Relaxed crystal structures

FeNi3Be4 (P4/mmm), relaxed in r2SCAN:
{"group": "P4/mmm", "cell": {"a": 3.623, "c": 5.35}, "sites": [["Fe", "1a", 0, 0, 0], ["Ni", "1c", 0.5, 0.5, 0], ["Ni", "1d", 0.5, 0.5, 0.5], ["Be", "4i", 0, 0.5, 0.2542], ["Ni", "1b", 0, 0, 0.5]]}

VNi5Be2 (P4/mmm), relaxed in r2SCAN:
{"group": "P4/mmm", "cell": {"a": 3.549, "c": 6.236}, "sites": [["Be", "1a", 0, 0, 0], ["Be", "1c", 0.5, 0.5, 0], ["Ni", "1d", 0.5, 0.5, 0.5], ["Ni", "4i", 0, 0.5, 0.219], ["V", "1b", 0, 0, 0.5]]}

Ni5Be2Al (P4/mmm), relaxed in r2SCAN:
{"group": "P4/mmm", "cell": {"a": 3.557, "c": 6.206}, "sites": [["Be", "1a", 0, 0, 0], ["Be", "1c", 0.5, 0.5, 0], ["Ni", "1d", 0.5, 0.5, 0.5], ["Ni", "4i", 0, 0.5, 0.2163], ["Al", "1b", 0, 0, 0.5]]}

Ni5Be3 (P4/mmm), relaxed in r2SCAN:
{"group": "P4/mmm", "cell": {"a": 3.694, "c": 5.413}, "sites": [["Be", "1a", 0, 0, 0], ["Be", "1c", 0.5, 0.5, 0], ["Ni", "1d", 0.5, 0.5, 0.5], ["Ni", "4i", 0, 0.5, 0.2342], ["Be", "1b", 0, 0, 0.5]]}

CoNi3Be4 (P4/mmm), relaxed in r2SCAN:
{"group": "P4/mmm", "cell": {"a": 3.645, "c": 5.169}, "sites": [["Co", "1a", 0, 0, 0], ["Ni", "1c", 0.5, 0.5, 0], ["Ni", "1d", 0.5, 0.5, 0.5], ["Be", "4i", 0, 0.5, 0.2444], ["Ni", "1b", 0, 0, 0.5]]}

VNi3Be4 (P4/mmm), relaxed in r2SCAN:
{"group": "P4/mmm", "cell": {"a": 3.67, "c": 5.586}, "sites": [["V", "1a", 0, 0, 0], ["Ni", "1c", 0.5, 0.5, 0], ["Ni", "1d", 0.5, 0.5, 0.5], ["Be", "4i", 0, 0.5, 0.2738], ["Ni", "1b", 0, 0, 0.5]]}

VNi6Be (P4/mmm), relaxed in r2SCAN:
{"group": "P4/mmm", "cell": {"a": 3.479, "c": 6.804}, "sites": [["V", "1a", 0, 0, 0], ["Ni", "1c", 0.5, 0.5, 0], ["Ni", "1d", 0.5, 0.5, 0.5], ["Ni", "4i", 0, 0.5, 0.2572], ["Be", "1b", 0, 0, 0.5]]}

VCrNi4Be2 (P4/mmm), relaxed in r2SCAN:
{"group": "P4/mmm", "cell": {"a": 3.564, "c": 6.372}, "sites": [["Be", "1a", 0, 0, 0], ["Be", "1c", 0.5, 0.5, 0], ["Cr", "1d", 0.5, 0.5, 0.5], ["Ni", "4i", 0, 0.5, 0.2118], ["V", "1b", 0, 0, 0.5]]}

TiVNi4Be2 (P4/mmm), relaxed in r2SCAN:
{"group": "P4/mmm", "cell": {"a": 3.628, "c": 6.413}, "sites": [["Be", "1a", 0, 0, 0], ["Be", "1c", 0.5, 0.5, 0], ["Ti", "1d", 0.5, 0.5, 0.5], ["Ni", "4i", 0, 0.5, 0.2078], ["V", "1b", 0, 0, 0.5]]}
